Relaxed surfaces of ZnGa4As4S (R3m)

Miller indices refer to the conventional cell with roughly a = 4.0 Å, c = 49.4 Å. A slab's termination, or an adsorbate's site, needn't be the most stable one. Unless it was free, the lattice is the bulk crystal's, which may come from another functional.

A (11-20) slab (24 As, 24 Ga, 6 S and 6 Zn atoms), relaxed in r2SCAN:
60
Lattice="6.8882 0 0 2.2961 16.2037 0 0 0 23.8823" pbc="T T F"
As 2.211 3.878 6.682
As 6.81 7.175 6.689
As 4.519 10.466 6.683
As 2.218 13.746 6.7
S 4.657 0.852 7.098
Ga 2.03 6.223 7.375
Ga 6.623 9.513 7.38
Ga 4.315 12.796 7.393
Ga 4.316 3.035 7.456
Zn 9.003 15.965 7.553
Ga 1.251 3.189 8.846
Ga 3.533 9.753 8.827
Ga 8.123 13.025 8.834
Ga 5.843 6.489 8.853
As 3.528 7.28 8.948
Zn 3.488 0.036 8.977
As 5.847 4.027 9.003
As 8.113 10.556 8.963
As 5.813 13.833 8.975
S 1.234 0.869 9.063
As 2.369 3.997 10.889
As 6.956 7.276 10.91
As 4.645 10.539 10.893
As 2.338 13.82 10.902
Zn 0.062 0.031 11.018
S 4.667 0.869 10.959
Ga 4.672 3.196 11.004
Ga 2.376 6.469 10.972
Ga 6.957 9.744 10.984
Ga 4.647 13.007 10.982
Zn 3.506 0.031 12.864
S 1.223 0.869 12.923
Ga 1.228 3.196 12.878
Ga 5.82 6.469 12.91
Ga 3.513 9.744 12.898
Ga 8.091 13.007 12.901
As 5.813 3.997 12.993
As 3.512 7.276 12.973
As 8.089 10.539 12.989
As 5.782 13.82 12.981
S 4.678 0.869 14.82
Zn 0.044 0.036 14.906
As 2.403 4.027 14.879
As 6.972 7.28 14.935
As 4.669 10.556 14.919
As 2.369 13.833 14.907
Ga 4.695 3.189 15.037
Ga 2.399 6.489 15.029
Ga 4.679 13.025 15.048
Ga 6.977 9.753 15.055
Zn 5.559 15.965 16.329
Ga 0.872 3.035 16.426
Ga 5.474 6.223 16.507
Ga 3.179 9.513 16.502
Ga 7.759 12.796 16.489
S 1.213 0.852 16.785
As 5.655 3.878 17.2
As 3.366 7.175 17.193
As 7.963 10.466 17.199
As 5.662 13.746 17.182

A (0 1 -1 20) slab (24 As, 24 Ga, 6 S and 6 Zn atoms), relaxed in r2SCAN with the first 20 atoms held:
60
Lattice="3.9769 0 0 0 28.1026 0 0 0 23.9784" pbc="T T F"
Ga 1.988 13.927 10.946
As 0 15.329 10.942
Ga 1.988 2.755 11.044
Zn 1.988 8.367 11.033
S 0 9.775 11.036
Ga 1.988 19.566 10.973
As 0 20.976 10.979
Ga 1.988 25.213 11.01
As 0 26.621 11.015
As 0 4.165 11.051
Ga 0 11.113 12.932
As 1.988 12.515 12.928
As 1.988 1.351 13.037
Zn 0 5.553 13.019
S 1.988 6.961 13.021
Ga 0 16.752 12.958
As 1.988 18.162 12.965
Ga 0 22.399 12.996
As 1.988 23.807 13.001
Ga 0 28.044 13.03
As 0 21.172 6.72
As 0 4.353 6.802
As 0 9.959 6.799
As 0 26.806 6.763
S 0 15.249 7.106
Ga 1.988 19.987 7.351
Ga 1.988 25.619 7.413
Ga 1.988 3.156 7.457
Ga 1.988 8.77 7.49
Zn 1.988 14.205 7.638
Ga 0 16.729 8.924
As 1.988 18.129 8.915
Ga 0 22.367 8.912
Ga 0 28.001 8.948
As 1.988 1.323 9.028
Ga 0 5.529 8.985
Zn 0 11.03 8.957
As 1.988 23.782 8.992
As 1.988 6.961 9.079
S 1.988 12.472 9.127
As 0 9.653 14.899
As 0 15.289 14.938
Zn 1.988 2.708 15.041
S 0 4.151 14.953
Ga 1.988 8.228 14.988
Ga 1.988 13.868 15.022
As 0 20.944 14.985
Ga 1.988 19.531 15.063
Ga 1.988 25.247 15.081
As 0 26.666 15.062
Ga 0 5.833 16.443
Zn 0 0.474 16.543
Ga 0 11.466 16.501
Ga 0 17.107 16.54
Ga 0 22.79 16.568
S 1.988 1.567 17.039
As 1.988 7.003 17.129
As 1.988 12.649 17.179
As 1.988 18.282 17.211
As 1.988 23.961 17.225

A (11-23) slab (24 As, 24 Ga, 6 S and 6 Zn atoms), relaxed in r2SCAN with the first 24 atoms held:
60
Lattice="6.8882 0 0 -1.148 16.3253 0 0 0 25.4815" pbc="T T F"
Ga 3.444 8.894 10.517
As 1.148 9.704 10.617
Ga 1.148 12.153 10.917
As 5.74 12.965 11.017
Zn 5.74 15.355 11.31
S 3.444 16.163 11.409
Ga 4.592 2.141 11.692
As 2.296 2.94 11.79
Ga 2.296 5.39 12.091
As 0 6.202 12.19
Ga 0 8.652 12.491
As 4.592 9.462 12.591
Ga 4.592 11.91 12.891
As 2.296 12.723 12.991
Zn 2.296 15.113 13.284
S 0 15.921 13.383
Ga 1.148 1.899 13.666
As 5.74 2.698 13.764
Ga 5.74 5.148 14.064
As 3.444 5.96 14.164
Ga 3.444 8.41 14.465
As 1.148 9.22 14.564
Ga 1.148 11.668 14.865
As 5.74 12.48 14.964
As 5.478 13.412 6.8
As 2.134 3.36 7.549
S 4.55 0.311 7.564
Ga 0.71 13.161 7.606
Zn 5.412 15.554 7.936
As -0.136 6.595 7.956
Ga 4.252 2.472 8.187
As 4.426 9.783 8.392
Ga 1.979 5.609 8.514
Ga -0.316 8.827 8.9
Ga 4.761 12.134 8.907
As 2.464 13.213 9.116
Zn 2.307 15.64 9.401
S 1.17 0.085 9.501
Ga 1.208 2.444 9.647
As 5.786 3.229 9.838
Ga 5.798 5.698 10.053
As 3.467 6.443 10.206
Zn 5.706 14.873 15.26
S 3.465 15.73 15.259
Ga 4.633 1.697 15.734
As 2.333 2.529 15.705
Ga 2.307 4.968 16.138
As 0.007 5.798 16.119
Ga 4.158 11.325 16.418
Ga 0.1 8.277 16.644
As 4.59 8.938 16.594
Zn 2.021 14.458 16.61
Ga 0.797 1.361 17.117
As 2.045 12.14 17.13
S -0.015 15.472 17.204
Ga 5.423 4.535 17.545
As 5.587 2.114 17.959
Ga 2.961 7.731 18.031
As 3.306 5.327 18.346
As 1.01 8.752 18.772

A (11-26) slab (24 As, 24 Ga, 6 S and 6 Zn atoms), relaxed in r2SCAN with the first 22 atoms held:
60
Lattice="6.8882 0 0 2.2961 16.6846 0 0 0 25.335" pbc="T T F"
Ga 4.592 0.199 10.64
As 2.296 0.981 10.832
Ga 8.036 10.232 11.055
As 5.74 11.027 11.25
Ga 2.296 3.378 11.421
As 6.888 4.173 11.616
Zn 5.74 13.366 11.824
S 3.444 14.156 12.018
Ga 6.888 6.57 12.204
As 4.592 7.363 12.399
Ga 3.444 16.41 12.572
As 5.74 0.507 12.763
Ga 4.592 9.758 12.986
As 2.296 10.553 13.182
Ga 5.74 2.904 13.352
As 3.444 3.699 13.547
Zn 2.296 12.892 13.756
S 6.888 13.682 13.95
Ga 3.444 6.096 14.135
As 1.148 6.889 14.33
Ga 6.888 15.936 14.503
As 2.296 0.033 14.695
As 5.546 11.944 7.1
As 3.005 1.734 7.221
As 6.86 4.894 7.501
Ga 7.634 11.637 7.944
Ga 2.116 3.853 7.998
As 4.532 8.155 8.216
S 3.425 15.063 8.218
Zn 5.409 13.967 8.448
Ga 1.219 0.697 8.606
Ga 6.642 7.027 8.639
As 5.512 1.394 8.689
Ga 4.804 10.44 9.029
Ga 5.779 3.73 9.429
As 2.512 11.506 9.428
As 3.534 4.688 9.748
Zn 2.348 13.935 9.922
Ga 3.524 7.099 10.196
S 6.911 14.582 10.152
As 1.189 7.838 10.427
Ga 8.075 9.248 14.986
As 5.744 10.063 15.119
Ga 2.35 2.427 15.36
As 6.929 3.29 15.482
Zn 5.665 12.394 15.664
S 3.408 13.221 15.809
Ga 6.994 5.696 16.227
As 4.609 6.405 16.31
Ga 4.164 8.808 16.455
Ga 3.662 15.433 16.565
Ga 5.405 2.006 16.802
As 8.092 16.263 16.758
Zn 1.901 11.867 17.014
As 2.041 9.487 17.296
Ga 6.077 15.013 17.54
Ga 3.013 5.034 17.564
As 3.267 2.599 17.658
S 6.749 12.837 17.687
As 1.065 6.02 18.396
